Relaxed structures from a DFT study of these cases:
- an O vacancy near the interface of amorphous SiO2 on amorphous InGaZnO4
- an O vacancy with added 2 F near the interface of amorphous SiO2 on amorphous InGaZnO4

They can include metastable forms and reference structures, such as a clean host or a free molecule. Learned potentials proposed many of the starting structures, and made any amorphous part.

A periodic cell (F2Ga20In20O149Si35Zn20), relaxed in r2SCAN:
246
Lattice="11 0 0 0 11 0 0 0 26.3236" pbc="T T T"
Si 9.313 10.088 0.1
O 4.715 10.297 0.111
O 7.619 9.989 0.163
O 9.763 0.56 0.431
O 6.711 1.913 0.396
O 1.544 7.492 0.516
Zn 8.829 2.148 0.624
O 4.624 3.779 0.566
Zn 0.468 5.796 0.568
Ga 6.272 0.178 0.701
O 2.135 2.525 0.701
O 2.048 10.439 0.787
In 5.417 5.814 0.944
O 9.568 6.029 1.007
O 6.683 7.465 1.167
O 9.996 9.048 1.169
Zn 2.999 3.91 1.943
Ga 0.9 8.758 1.89
In 8.672 7.567 1.952
In 1.867 1.035 2.163
O 9.041 3.27 2.163
O 1.079 4.776 2.191
O 6.054 10.844 2.465
Zn 4.587 9.441 2.613
O 4.294 5.454 2.675
Ga 10.678 3.676 2.846
O 2.663 8.5 2.813
O 6.001 2.932 3.128
O 10.925 7.52 3.099
O 0.706 10.296 3.127
O 0.455 2.084 3.316
O 3.493 10.966 3.274
O 3.152 2.549 3.363
Zn 7.855 2.582 3.489
Zn 3.654 7.052 3.713
O 8.179 8.615 3.684
Ga 5.569 4.588 3.784
Zn 7.4 10.355 3.827
In 5.01 1.282 3.933
O 7.026 5.726 3.88
Zn 0.811 5.957 3.893
Ga 2.235 9.897 4.13
O 8.561 0.887 4.199
O 5.117 8.302 4.161
O 10.309 4.636 4.444
In 10.641 0.652 4.623
Zn 6.819 7.501 4.81
In 9.976 8.239 4.828
O 2.41 6.247 4.945
Ga 2.511 2.271 5.087
O 6.144 10.983 5.215
O 1.754 0.602 5.356
O 4.777 4.704 5.438
In 8.382 5.049 5.385
O 7.306 3.24 5.516
O 2.648 9.082 5.692
O 4.221 1.969 5.842
O 10.584 9.911 5.793
O 8.59 7.059 5.896
Zn 5.014 9.425 5.855
O 1.765 3.683 5.989
Zn 10.84 3.722 6.236
Ga 3.099 4.978 6.247
O 0.224 7.082 6.161
In 7.937 1.302 6.296
O 10.142 1.911 6.266
Ga 1.955 7.582 6.503
Ga 5.594 3.579 6.718
O 6.156 7.995 6.792
In 1.957 10.562 7.232
O 9.472 4.847 7.269
O 3.164 6.461 7.409
O 8.079 10.504 7.391
O 6.124 1.9 7.514
Ga 10.038 6.685 7.549
O 4.239 10.224 7.48
Ga 4.479 1.052 7.564
O 6.559 4.96 7.638
Zn 9.962 9.938 7.647
O 3.886 3.955 7.762
Ga 7.483 8.783 7.813
Zn 5.28 6.567 7.886
O 2.752 1.33 8.209
O 1.667 8.666 8.203
Zn 10.421 1.761 8.299
O 8.518 2.296 8.301
O 9.213 8.184 8.319
O 0.296 0.041 8.466
Ga 7.973 4.085 8.55
Ga 2.529 3.081 8.664
O 0.676 3.294 8.792
O 0.41 6.192 8.811
Ga 6.877 1.44 9.23
In 2.304 7.003 9.428
O 4.436 7.652 9.368
O 6.821 9.008 9.534
O 5.087 0.757 9.577
In 4.778 9.679 9.563
Ga 10.844 4.691 9.691
O 6.758 3.227 9.927
O 8.999 4.896 9.884
Zn 1.038 9.686 9.986
O 3.329 3.123 10.399
O 7.911 0.585 10.465
Zn 5.144 4.115 10.54
O 6.302 5.916 10.681
In 8.441 9.553 10.746
O 2.948 10.153 10.693
O 3.448 5.772 10.78
O 10.43 10.225 10.927
In 3.379 1.139 11.063
Ga 4.872 6.94 11.079
O 1.448 8.021 11.151
Ga 8.018 5.708 11.28
O 9.902 2.407 11.39
O 0.539 4.95 11.389
In 7.86 2.39 11.645
Zn 2.429 4.368 11.651
O 9.009 7.209 11.654
Ga 10.73 0.819 11.838
O 1.426 1.553 11.981
O 4.755 8.499 12.071
O 5.989 1.714 12.215
In 0.145 6.906 12.379
F 5.135 4.149 12.491
O 7.989 4.346 12.548
Zn 10.388 3.863 12.625
O 7.552 9.479 12.642
In 2.7 8.895 12.785
O 3.7 0.982 13.169
O 9.944 0.065 13.431
Zn 8.514 7.955 13.449
F 4.346 6.188 13.534
Si 5.26 1.267 13.587
O 2.474 4.252 13.582
O 1.98 6.92 13.602
Ga 5.767 9.087 13.564
Zn 7.935 0.113 13.698
O 10.226 5.525 13.715
O 10.364 8.395 13.704
O 1.361 10.138 13.783
O 8.223 2.047 14.046
In 1.966 2.057 13.977
O 6.002 10.877 14.038
O 10.877 2.679 14.13
In 6.566 3.839 14.082
Si 2.925 5.72 14.15
Si 10.827 9.873 14.169
O 6.799 7.754 14.404
O 4.07 9.094 14.578
O 5.349 2.363 14.738
Si 9.512 2.485 14.981
Si 9.772 5.412 15.255
O 6.32 5.301 15.409
O 9.045 3.969 15.503
O 8.677 6.563 15.611
Si 7.032 6.689 15.638
O 3.208 5.697 15.725
O 10.337 9.993 15.727
O 2.159 1.99 15.949
Si 4.005 9.582 16.144
O 9.743 1.506 16.237
O 0.085 5.52 16.178
O 5.329 10.434 16.487
O 2.708 10.464 16.52
O 7.879 10.736 16.541
Si 9.485 10.968 16.689
O 4.373 3.69 17.049
O 6.542 7.338 17.026
Si 2.455 0.964 17.127
O 4.08 8.317 17.142
Si 3.525 5.046 17.168
Si 6.494 0.125 17.325
O 6.273 1.73 17.418
Si 0.557 5.424 17.708
O 2.054 4.815 17.837
Si 5.186 7.428 17.913
O 3.751 1.376 18.032
Si 4.927 2.48 17.953
O 4.435 6.013 18.107
O 1.222 0.949 18.171
O 9.922 10.719 18.215
O 0.543 6.942 18.285
O 10.506 4.514 18.537
O 6.505 10.545 18.841
Si 10.917 0.69 19.054
O 10.048 2.027 19.329
O 5.714 8.06 19.321
O 5.308 3.071 19.42
O 2.566 8.065 19.617
Si 1.109 7.361 19.727
Si 10.304 3.537 19.806
Si 5.845 9.57 19.938
O 4.307 9.926 20.339
O 0.341 0.029 20.455
O 3.111 4.052 20.471
O 0.125 8.403 20.476
O 1.265 6.024 20.61
O 0.64 3.496 20.706
Si 4.688 3.835 20.683
O 9.07 4.073 20.728
O 5.311 5.321 20.897
Si 3.306 8.78 20.877
Si 1.742 4.577 21.118
Si 0.596 9.708 21.329
O 6.671 9.697 21.313
O 4.041 7.611 21.742
O 2.155 9.515 21.742
O 4.925 2.968 22.026
Si 5.021 6.374 22.089
Si 8.786 3.935 22.312
O 6.468 6.954 22.466
O 7.502 3.004 22.568
O 1.889 4.72 22.715
O 10.787 9.831 22.699
Si 6.706 10.331 22.818
O 6.031 0.801 22.888
O 8.896 8.019 22.856
Si 6.065 2.399 23.011
O 10.13 3.392 23.02
O 8.518 5.384 23.048
O 8.287 10.578 23.127
Si 7.851 6.864 23.25
O 4.368 5.531 23.338
Si 9.413 9.465 23.416
Si 2.914 5.044 23.905
O 6.032 9.357 23.894
O 5.722 2.869 24.526
Si 10.558 3.418 24.587
O 0.727 2.325 24.8
O 2.966 3.672 24.774
O 2.376 6.328 24.751
O 7.597 6.921 24.859
O 9.701 9.422 24.996
O 2.986 0.91 25.12
O 2.833 9.075 25.075
O 10.906 4.909 25.175
O 9.127 3.159 25.346
Si 2.233 2.354 25.413
In 8.71 5.255 25.665
Si 2.757 7.571 25.722
In 6.206 8.437 25.674
Si 3.129 10.466 25.898
Si 5.922 3.224 26.088
O 4.31 7.291 26.215
O 6.859 4.559 26.294

A periodic cell (F2Ga20In20O149Si35Zn20, charge +1, net moment 1 μB), relaxed in r2SCAN:
246
Lattice="11 0 0 0 11 0 0 0 26.3236" pbc="T T T"
O 6.862 4.566 0.002
Si 9.319 10.102 0.103
O 4.739 10.313 0.074
O 7.624 9.99 0.174
O 9.768 0.572 0.443
O 6.721 1.919 0.437
O 1.547 7.509 0.529
Zn 8.852 2.167 0.625
O 4.629 3.783 0.596
Zn 0.461 5.811 0.558
Ga 6.279 0.179 0.716
O 2.156 2.53 0.737
O 2.094 10.441 0.839
In 5.391 5.831 0.916
O 9.559 6.063 0.982
O 6.624 7.505 1.163
O 10.003 9.069 1.186
In 8.623 7.591 1.884
Ga 0.925 8.766 1.893
Zn 3.018 3.908 1.974
In 1.929 1.04 2.204
O 9.088 3.315 2.151
O 1.102 4.789 2.184
O 6.056 10.807 2.483
O 4.318 5.462 2.691
Zn 4.633 9.403 2.687
O 2.734 8.49 2.837
Ga 10.721 3.677 2.856
O 5.998 2.9 3.133
O 10.989 7.539 3.11
O 0.741 10.269 3.187
O 0.494 2.082 3.326
O 3.164 2.559 3.44
Zn 7.876 2.615 3.435
O 3.532 10.962 3.359
O 8.159 8.553 3.659
Ga 5.587 4.569 3.77
Zn 3.683 7.031 3.761
Zn 7.485 10.334 3.767
O 7.043 5.687 3.944
Zn 0.854 5.971 3.861
In 5.08 1.244 3.995
O 8.588 0.907 4.092
Ga 2.28 9.855 4.159
O 5.144 8.273 4.28
O 10.399 4.624 4.484
In 10.657 0.651 4.599
In 9.966 8.244 4.788
Zn 6.866 7.463 4.864
O 2.43 6.187 4.972
Ga 2.561 2.206 5.156
O 6.288 10.928 5.249
O 1.721 0.569 5.437
O 4.789 4.591 5.435
In 8.419 5.003 5.438
O 7.378 3.175 5.46
O 2.622 9.053 5.738
O 10.047 10.022 5.766
O 4.247 1.858 5.904
O 8.643 7.015 5.912
Zn 5.108 9.392 5.938
In 7.996 1.224 6.197
O 10.15 1.939 6.227
Zn 10.926 3.737 6.245
O 0.213 7.208 6.171
O 1.92 3.567 6.283
Ga 3.187 4.994 6.273
Ga 1.949 7.555 6.566
Ga 5.72 3.53 6.67
O 6.284 8.018 6.924
O 9.575 4.839 7.301
In 2.106 10.542 7.301
O 6.234 1.87 7.441
O 6.762 4.914 7.481
O 3.002 6.353 7.49
Ga 10.017 6.733 7.523
O 4.304 10.194 7.529
Ga 4.609 1.014 7.66
Zn 9.989 9.98 7.692
O 7.96 10.745 7.809
O 4.118 3.933 7.909
Ga 7.492 8.924 7.96
Zn 10.52 1.771 8.229
Zn 5.779 6.57 8.229
O 2.868 1.308 8.336
O 9.219 8.269 8.334
O 1.706 8.671 8.254
O 0.372 0.056 8.42
O 8.646 2.252 8.379
Ga 2.504 3.106 8.476
Ga 8.031 4.019 8.556
O 0.673 3.325 8.769
O 0.36 6.294 8.851
Ga 7.125 1.22 9.065
O 4.469 7.642 9.391
In 2.365 6.982 9.459
O 5.302 0.665 9.579
Ga 10.804 4.746 9.623
O 6.695 3.127 9.745
O 6.86 8.95 9.703
In 4.79 9.642 9.735
Zn 4.977 4.109 9.84
O 8.963 4.873 9.914
Zn 1.011 9.62 9.959
O 6.266 5.803 10.123
O 3.224 3.143 10.304
O 7.818 0.559 10.746
O 2.891 10.177 10.671
O 3.528 5.712 10.783
O 10.365 10.21 10.809
In 3.097 1.183 10.916
In 8.542 9.235 10.885
Ga 5.001 6.854 11.11
Ga 7.858 5.779 11.228
O 1.442 8.002 11.152
O 9.672 2.312 11.354
O 0.465 4.898 11.36
In 7.625 2.577 11.539
Zn 2.368 4.36 11.579
O 9.027 7.205 11.611
Ga 10.585 0.771 11.786
O 1.236 1.555 11.908
O 4.705 8.528 11.998
O 5.787 2.578 12.445
F 6.516 6.698 12.381
In 0.148 6.867 12.364
Zn 10.185 3.877 12.526
O 7.988 4.402 12.519
O 7.578 9.402 12.737
In 2.688 8.876 12.768
O 3.591 1.239 13.006
O 9.89 0.034 13.388
F 4.364 5.757 13.38
O 5.904 0.093 13.474
Si 5.107 1.522 13.525
O 2.375 4.166 13.52
O 2.061 6.856 13.529
Ga 5.753 9.159 13.478
Zn 7.883 0.144 13.614
Zn 8.456 7.854 13.591
O 10.235 5.506 13.695
O 10.345 8.376 13.661
O 1.325 10.14 13.722
In 1.82 2.056 13.925
O 10.76 2.712 14.032
O 8.142 2.039 14.114
Si 2.92 5.598 14.089
Si 10.797 9.857 14.131
In 6.668 3.738 14.272
O 4.069 9.207 14.481
O 6.699 8.034 14.682
O 5.242 2.351 14.881
Si 9.47 2.493 14.975
Si 9.728 5.426 15.215
O 6.252 5.393 15.272
O 8.611 6.603 15.436
O 8.961 3.991 15.467
O 3.206 5.654 15.66
Si 6.957 6.755 15.653
O 10.329 10.002 15.689
O 2.087 1.962 15.893
Si 4.078 9.67 16.058
O 9.794 1.532 16.215
O 10.987 5.546 16.19
O 5.379 10.616 16.227
O 2.75 10.469 16.5
O 7.891 10.806 16.489
Si 9.498 10.991 16.661
O 4.298 8.422 17.047
Si 2.449 0.971 17.087
O 4.4 3.763 17.093
Si 3.482 5.074 17.148
Si 6.485 0.191 17.239
O 6.614 7.135 17.177
O 6.3 1.793 17.429
Si 0.511 5.434 17.709
O 2 4.797 17.768
Si 5.212 7.432 17.936
O 3.755 1.411 17.962
Si 4.931 2.514 17.958
O 4.292 6.115 18.09
O 1.237 0.933 18.156
O 9.926 10.731 18.183
O 0.545 6.952 18.277
O 10.466 4.532 18.55
O 6.401 10.509 18.706
Si 10.925 0.692 19.037
O 10.058 2.034 19.305
O 5.296 3.048 19.449
O 5.688 8.065 19.356
O 2.562 8.103 19.597
Si 1.119 7.371 19.72
Si 10.28 3.54 19.813
Si 5.816 9.602 19.904
O 4.29 9.959 20.338
O 0.326 0.021 20.438
O 3.084 4.002 20.465
O 0.122 8.392 20.48
O 1.304 6.026 20.585
O 0.611 3.514 20.715
Si 4.663 3.825 20.7
O 9.043 4.056 20.739
O 5.251 5.329 20.883
Si 3.296 8.804 20.871
Si 1.735 4.573 21.116
O 6.684 9.787 21.248
Si 0.584 9.708 21.325
O 4.028 7.635 21.737
O 2.142 9.528 21.741
O 4.914 2.992 22.061
Si 4.999 6.389 22.078
Si 8.777 3.938 22.328
O 6.464 6.945 22.43
O 7.493 3.014 22.601
O 1.888 4.722 22.712
O 10.774 9.836 22.693
Si 6.704 10.353 22.786
O 6.019 0.814 22.905
O 8.879 8.027 22.866
Si 6.055 2.411 23.038
O 10.13 3.401 23.028
O 8.514 5.392 23.066
O 8.281 10.59 23.121
Si 7.829 6.873 23.245
O 4.354 5.561 23.345
Si 9.402 9.474 23.416
O 6.033 9.341 23.831
Si 2.9 5.066 23.907
O 5.718 2.868 24.56
Si 10.556 3.43 24.594
O 2.343 6.355 24.738
O 0.725 2.345 24.839
O 2.953 3.707 24.804
O 7.553 6.928 24.854
O 9.698 9.436 24.998
O 2.977 0.931 25.148
O 2.813 9.104 25.085
O 10.898 4.924 25.178
O 9.12 3.173 25.346
Si 2.234 2.379 25.442
In 8.698 5.267 25.642
In 6.172 8.468 25.641
Si 2.74 7.591 25.71
Si 3.139 10.485 25.91
Si 5.93 3.226 26.119
O 4.294 7.302 26.186

A periodic cell (F2Ga20In20O149Si35Zn20), relaxed in r2SCAN:
246
Lattice="11 0 0 0 11 0 0 0 26.3236" pbc="T T T"
Si 9.307 10.088 0.09
O 4.743 10.314 0.063
O 7.613 9.987 0.162
O 9.759 0.564 0.394
O 6.716 1.914 0.427
O 1.544 7.51 0.52
Zn 8.842 2.152 0.624
O 4.623 3.778 0.589
Zn 0.464 5.81 0.556
Ga 6.275 0.176 0.727
O 2.157 2.525 0.722
O 2.096 10.446 0.821
In 5.4 5.82 0.942
O 9.563 6.059 0.981
O 6.647 7.484 1.157
O 9.994 9.066 1.174
In 8.64 7.581 1.914
Ga 0.921 8.76 1.902
Zn 3.014 3.904 1.98
O 9.059 3.31 2.134
In 1.929 1.037 2.197
O 1.099 4.785 2.167
O 6.058 10.809 2.489
O 4.313 5.449 2.696
Zn 4.628 9.412 2.702
Ga 10.704 3.68 2.823
O 2.715 8.493 2.833
O 5.986 2.901 3.139
O 10.958 7.535 3.095
O 0.733 10.273 3.165
O 0.458 2.071 3.271
O 3.53 10.957 3.349
O 3.159 2.535 3.413
Zn 7.862 2.622 3.449
O 8.151 8.577 3.659
Ga 5.586 4.566 3.799
Zn 3.683 7.034 3.756
Zn 7.469 10.352 3.809
O 7.036 5.707 3.901
Zn 0.845 5.971 3.863
In 5.063 1.251 4.02
O 8.566 0.928 4.129
Ga 2.265 9.872 4.158
O 5.136 8.279 4.27
O 10.358 4.649 4.419
In 10.642 0.668 4.592
In 9.953 8.253 4.791
O 2.425 6.215 4.949
Zn 6.849 7.47 4.874
Ga 2.543 2.217 5.141
O 6.262 10.944 5.267
O 1.709 0.57 5.411
In 8.418 5.021 5.394
O 7.352 3.225 5.477
O 4.796 4.63 5.453
O 2.621 9.069 5.731
O 10.113 10.021 5.76
O 4.205 1.832 5.914
O 8.616 7.022 5.889
Zn 5.092 9.397 5.943
O 1.836 3.627 6.077
O 0.192 7.181 6.139
In 7.988 1.303 6.249
O 10.161 1.966 6.206
Zn 10.908 3.768 6.19
Ga 3.144 4.976 6.282
Ga 1.926 7.561 6.515
Ga 5.669 3.603 6.77
O 6.277 8.029 6.909
O 9.562 4.842 7.255
In 2.095 10.577 7.292
O 6.219 1.937 7.505
O 2.908 6.358 7.472
Ga 10.01 6.728 7.517
O 4.282 10.215 7.524
O 6.742 4.941 7.594
Ga 4.608 1.039 7.688
Zn 9.994 10.017 7.691
O 3.999 3.953 7.792
O 7.974 10.761 7.771
Ga 7.51 8.937 7.912
Zn 10.561 1.833 8.212
O 1.66 8.71 8.229
O 8.664 2.254 8.333
Zn 5.845 6.579 8.319
O 9.23 8.284 8.276
O 0.372 0.104 8.413
O 2.867 1.324 8.414
Ga 2.605 3.138 8.643
Ga 8.064 4.009 8.559
O 0.768 3.356 8.793
O 0.322 6.317 8.852
Ga 7.155 1.198 9.156
O 4.455 7.605 9.342
In 2.307 7.025 9.419
O 5.264 0.686 9.573
O 6.863 8.992 9.639
Ga 10.884 4.747 9.654
In 4.823 9.613 9.661
O 6.872 3.122 9.864
O 9.045 4.888 9.87
Zn 1.007 9.615 9.95
O 6.463 6.153 10.306
O 3.316 3.117 10.446
O 7.907 0.525 10.726
Zn 5.21 3.477 10.68
O 2.962 10.076 10.689
O 3.311 5.873 10.847
O 10.412 10.213 10.83
In 3.128 1.084 10.906
In 8.473 9.434 10.879
Ga 4.896 6.76 11.058
Ga 8.022 5.76 11.176
O 1.408 8.038 11.165
O 9.926 2.451 11.327
O 0.546 4.97 11.373
In 7.912 2.446 11.627
Ga 10.639 0.804 11.748
Zn 2.435 4.414 11.667
O 8.998 7.251 11.671
O 1.328 1.512 11.932
O 4.782 8.38 12.04
O 5.877 2.209 12.197
F 5.29 4.761 12.189
In 0.13 6.909 12.367
O 7.952 4.439 12.487
Zn 10.433 3.871 12.584
In 2.703 8.831 12.754
O 7.578 9.395 12.771
O 3.641 1.129 13.003
O 9.934 0.05 13.363
Si 5.17 1.424 13.464
Ga 5.762 9.097 13.502
Zn 7.917 0.127 13.631
O 2.492 4.233 13.592
O 1.937 6.904 13.619
Zn 8.512 7.866 13.589
O 5.934 0.007 13.679
O 10.236 5.514 13.702
F 4.307 6.204 13.745
O 10.364 8.395 13.702
O 1.37 10.134 13.747
In 1.904 2.019 13.93
In 6.452 3.948 13.93
O 8.199 2.055 13.961
O 10.848 2.685 14.099
Si 10.831 9.882 14.127
Si 2.855 5.708 14.212
O 6.7 7.764 14.479
O 4.069 9.155 14.497
O 5.265 2.461 14.674
Si 9.466 2.498 14.926
Si 9.748 5.399 15.228
O 6.305 5.258 15.417
O 9.003 3.972 15.459
O 8.641 6.573 15.518
Si 6.983 6.661 15.653
O 10.334 10.031 15.683
O 3.032 5.675 15.801
O 2.145 1.948 15.901
Si 4.028 9.616 16.07
O 9.698 1.529 16.19
O 0.024 5.511 16.197
O 5.337 10.534 16.297
O 2.712 10.436 16.508
O 7.857 10.756 16.483
Si 9.464 10.991 16.643
Si 2.44 0.941 17.096
O 4.314 3.712 17.094
O 6.571 7.218 17.105
O 4.191 8.358 17.063
Si 6.463 0.157 17.248
Si 3.429 5.042 17.225
O 6.248 1.759 17.39
Si 0.488 5.415 17.731
O 1.97 4.773 17.91
Si 5.181 7.413 17.918
O 3.735 1.359 18
Si 4.896 2.483 17.954
O 1.202 0.931 18.136
O 4.329 6.056 18.123
O 9.887 10.737 18.172
O 0.507 6.94 18.29
O 10.413 4.533 18.557
O 6.417 10.519 18.739
Si 10.896 0.684 19.024
O 10.038 2.026 19.313
O 5.678 8.058 19.329
O 5.279 3.034 19.436
O 2.539 8.089 19.591
Si 1.095 7.361 19.723
Si 10.256 3.533 19.814
Si 5.808 9.585 19.901
O 4.278 9.941 20.326
O 0.311 0.009 20.421
O 3.08 3.999 20.488
O 0.102 8.386 20.483
O 1.29 6.029 20.606
O 0.597 3.516 20.704
Si 4.661 3.811 20.696
O 9.02 4.038 20.747
O 5.261 5.309 20.878
Si 3.282 8.788 20.859
Si 1.722 4.57 21.12
Si 0.571 9.703 21.318
O 6.66 9.751 21.257
O 4.021 7.617 21.718
O 2.13 9.517 21.73
O 4.919 2.97 22.049
Si 4.994 6.374 22.067
Si 8.766 3.92 22.336
O 6.455 6.934 22.427
O 7.492 2.984 22.614
O 1.866 4.715 22.718
O 10.762 9.833 22.687
O 8.874 8.01 22.848
Si 6.689 10.328 22.789
O 6.005 0.79 22.905
Si 6.048 2.388 23.04
O 10.125 3.392 23.026
O 8.498 5.376 23.061
O 8.268 10.57 23.11
Si 7.822 6.859 23.241
O 4.342 5.545 23.326
Si 9.391 9.456 23.406
O 6.026 9.317 23.837
Si 2.891 5.059 23.904
O 5.703 2.85 24.556
Si 10.555 3.428 24.593
O 2.35 6.353 24.736
O 0.726 2.342 24.826
O 2.954 3.699 24.793
O 7.556 6.921 24.848
O 9.68 9.408 24.987
O 2.979 0.925 25.126
O 2.825 9.095 25.079
O 10.899 4.923 25.169
O 9.121 3.171 25.348
Si 2.235 2.371 25.433
In 8.694 5.262 25.654
Si 2.747 7.587 25.714
In 6.174 8.457 25.656
Si 3.144 10.483 25.901
Si 5.92 3.219 26.115
O 4.298 7.29 26.196
O 6.852 4.56 26.305

A periodic cell (F2Ga20In20O149Si35Zn20), relaxed in r2SCAN:
246
Lattice="11 0 0 0 11 0 0 0 26.3236" pbc="T T T"
O 6.855 4.568 0.001
Si 9.303 10.102 0.089
O 4.72 10.32 0.122
O 7.608 9.997 0.165
O 9.746 0.579 0.4
O 6.703 1.923 0.413
O 1.554 7.509 0.531
Zn 8.832 2.17 0.632
O 4.617 3.793 0.59
Zn 0.471 5.816 0.558
Ga 6.273 0.187 0.737
O 2.149 2.527 0.735
O 2.063 10.441 0.837
In 5.412 5.831 0.954
O 9.573 6.069 0.997
O 6.665 7.492 1.165
O 10.001 9.081 1.169
In 8.66 7.596 1.933
Ga 0.934 8.787 1.897
Zn 3.029 3.912 1.982
O 9.079 3.317 2.147
In 1.934 1.048 2.215
O 1.116 4.795 2.169
O 6.083 10.836 2.506
O 4.336 5.46 2.708
Zn 4.646 9.434 2.688
Ga 10.724 3.688 2.833
O 2.729 8.509 2.833
O 6.013 2.917 3.149
O 10.968 7.562 3.101
O 0.741 10.283 3.194
O 0.475 2.084 3.299
O 3.547 10.976 3.346
O 3.177 2.553 3.422
Zn 7.891 2.639 3.479
Zn 3.709 7.054 3.749
O 8.177 8.605 3.673
Ga 5.622 4.586 3.804
Zn 7.489 10.378 3.83
O 7.066 5.736 3.9
Zn 0.865 5.997 3.85
In 5.085 1.269 4.03
O 8.589 0.943 4.167
Ga 2.289 9.883 4.159
O 5.159 8.302 4.258
O 10.393 4.67 4.426
In 10.662 0.68 4.628
In 9.979 8.287 4.809
O 2.446 6.234 4.942
Zn 6.873 7.496 4.873
Ga 2.569 2.231 5.15
O 6.285 10.965 5.294
O 1.734 0.587 5.423
In 8.458 5.052 5.393
O 7.4 3.265 5.471
O 4.833 4.665 5.461
O 2.675 9.084 5.731
O 10.134 10.04 5.814
O 4.228 1.84 5.923
O 8.642 7.046 5.901
Zn 5.103 9.415 5.935
O 1.872 3.639 6.104
O 0.208 7.188 6.145
O 10.178 2.009 6.215
Zn 10.941 3.808 6.201
In 8.009 1.34 6.287
Ga 3.173 5.001 6.279
Ga 1.944 7.58 6.495
Ga 5.71 3.656 6.784
O 6.313 8.072 6.894
O 9.579 4.857 7.276
In 2.165 10.605 7.293
O 6.279 2.018 7.507
O 2.895 6.37 7.47
Ga 10.025 6.745 7.531
O 4.326 10.255 7.529
O 6.783 4.976 7.626
Ga 4.707 1.072 7.696
O 4.036 3.994 7.8
Zn 10.065 10.032 7.761
O 8.033 10.809 7.836
Ga 7.543 8.988 7.891
Zn 10.617 1.868 8.185
O 1.655 8.733 8.2
Zn 5.886 6.622 8.317
O 9.242 8.302 8.292
O 0.459 0.163 8.403
O 2.956 1.355 8.446
O 8.725 2.262 8.394
Ga 2.627 3.178 8.616
Ga 8.099 4.021 8.583
O 0.793 3.389 8.779
O 0.304 6.333 8.889
Ga 7.293 1.193 9.282
O 4.467 7.654 9.291
In 2.284 7.06 9.399
O 5.425 0.693 9.55
O 6.881 9.025 9.617
Ga 10.895 4.746 9.696
In 4.857 9.654 9.651
O 6.938 3.123 9.907
O 9.049 4.9 9.922
Zn 1.039 9.628 9.939
O 6.463 6.212 10.317
O 3.291 3.122 10.438
Zn 5.209 3.299 10.607
O 2.983 10.077 10.627
O 10.338 10.167 10.613
In 2.985 1.094 10.829
O 3.284 5.97 10.827
O 8.072 0.587 10.941
In 8.504 9.264 10.86
Ga 4.879 6.823 10.999
Ga 7.998 5.778 11.204
O 1.39 8.086 11.189
O 9.959 2.564 11.327
O 0.662 4.966 11.36
Ga 10.405 0.775 11.534
Zn 2.614 4.459 11.731
O 9.039 7.225 11.674
O 1.185 1.277 11.847
In 7.953 2.647 11.752
O 4.764 8.401 12.037
F 5.054 4.662 12.079
O 5.868 2.179 12.168
In 0.174 6.855 12.37
Zn 10.864 3.737 12.648
O 7.707 4.587 12.582
In 2.712 8.852 12.739
O 7.534 9.283 12.715
O 3.602 1.04 12.9
O 9.895 10.95 13.204
Zn 7.862 0.143 13.263
Si 5.121 1.385 13.401
Ga 5.748 9.076 13.518
O 2.451 4.37 13.613
Zn 8.501 7.824 13.617
O 5.914 10.979 13.616
O 10.298 5.405 13.65
F 4.343 6.217 13.743
O 1.962 7.024 13.661
O 10.375 8.341 13.684
O 1.32 10.164 13.829
In 1.72 1.349 13.915
O 8.224 1.993 13.883
In 6.102 4.067 13.879
O 10.888 2.505 14.128
Si 10.738 9.85 14.085
Si 2.854 5.795 14.235
O 6.667 7.774 14.544
O 4.036 9.17 14.503
O 5.168 2.423 14.615
Si 9.447 2.426 14.887
Si 9.761 5.331 15.165
O 9.042 3.909 15.418
O 8.635 6.511 15.396
O 6.265 5.243 15.47
O 10.208 10.014 15.617
Si 6.986 6.631 15.667
O 2.209 1.771 15.799
O 3.069 5.788 15.824
Si 4.031 9.582 16.094
O 9.615 1.487 16.184
O 0.002 5.51 16.175
O 5.284 10.578 16.285
O 2.694 10.323 16.616
O 7.795 10.702 16.578
Si 9.389 10.956 16.642
O 4.304 8.314 17.041
Si 2.442 0.877 17.093
O 4.264 3.717 17.058
Si 3.434 5.082 17.223
O 6.67 7.151 17.162
Si 6.402 0.173 17.267
O 6.214 1.781 17.374
Si 0.463 5.403 17.71
Si 4.857 2.499 17.929
O 1.968 4.82 17.894
Si 5.26 7.377 17.94
O 3.712 1.36 17.995
O 1.18 0.965 18.098
O 4.375 6.038 18.148
O 9.909 10.692 18.142
O 0.424 6.918 18.296
O 10.425 4.471 18.529
O 6.306 10.56 18.767
Si 10.894 0.66 18.995
O 10.018 1.982 19.32
O 5.71 8.055 19.349
O 5.236 3.059 19.41
O 2.473 8.034 19.595
Si 1.014 7.333 19.729
Si 10.262 3.494 19.802
Si 5.754 9.587 19.921
O 4.209 9.888 20.323
O 0.349 10.98 20.379
O 3.074 4.071 20.497
O 0.034 8.373 20.484
O 1.183 6.006 20.625
O 0.606 3.472 20.695
Si 4.65 3.827 20.687
O 9.032 4.021 20.733
O 5.303 5.301 20.892
Si 3.225 8.731 20.859
Si 1.688 4.566 21.13
Si 0.536 9.685 21.307
O 6.595 9.776 21.281
O 3.985 7.569 21.708
O 2.081 9.448 21.747
O 4.901 2.963 22.03
Si 4.987 6.357 22.076
Si 8.758 3.922 22.32
O 6.426 6.957 22.461
O 7.478 2.99 22.597
O 1.839 4.709 22.729
O 10.712 9.874 22.66
O 8.852 8.025 22.848
Si 6.643 10.344 22.814
O 5.972 0.81 22.941
Si 6.031 2.409 23.036
O 10.112 3.398 23.029
O 8.485 5.386 23.025
O 8.224 10.579 23.127
Si 7.814 6.862 23.238
O 4.329 5.518 23.323
Si 9.361 9.475 23.403
Si 2.877 5.049 23.907
O 5.98 9.338 23.868
O 5.696 2.899 24.547
Si 10.541 3.435 24.596
O 2.355 6.348 24.745
O 0.708 2.344 24.839
O 2.938 3.689 24.798
O 7.566 6.918 24.851
O 9.673 9.428 24.981
O 2.962 0.919 25.148
O 2.826 9.095 25.097
O 10.89 4.93 25.173
Si 2.217 2.368 25.445
O 9.108 3.184 25.352
In 8.696 5.274 25.674
Si 2.754 7.582 25.723
In 6.186 8.456 25.666
Si 3.129 10.479 25.927
Si 5.913 3.236 26.112
O 4.307 7.291 26.201
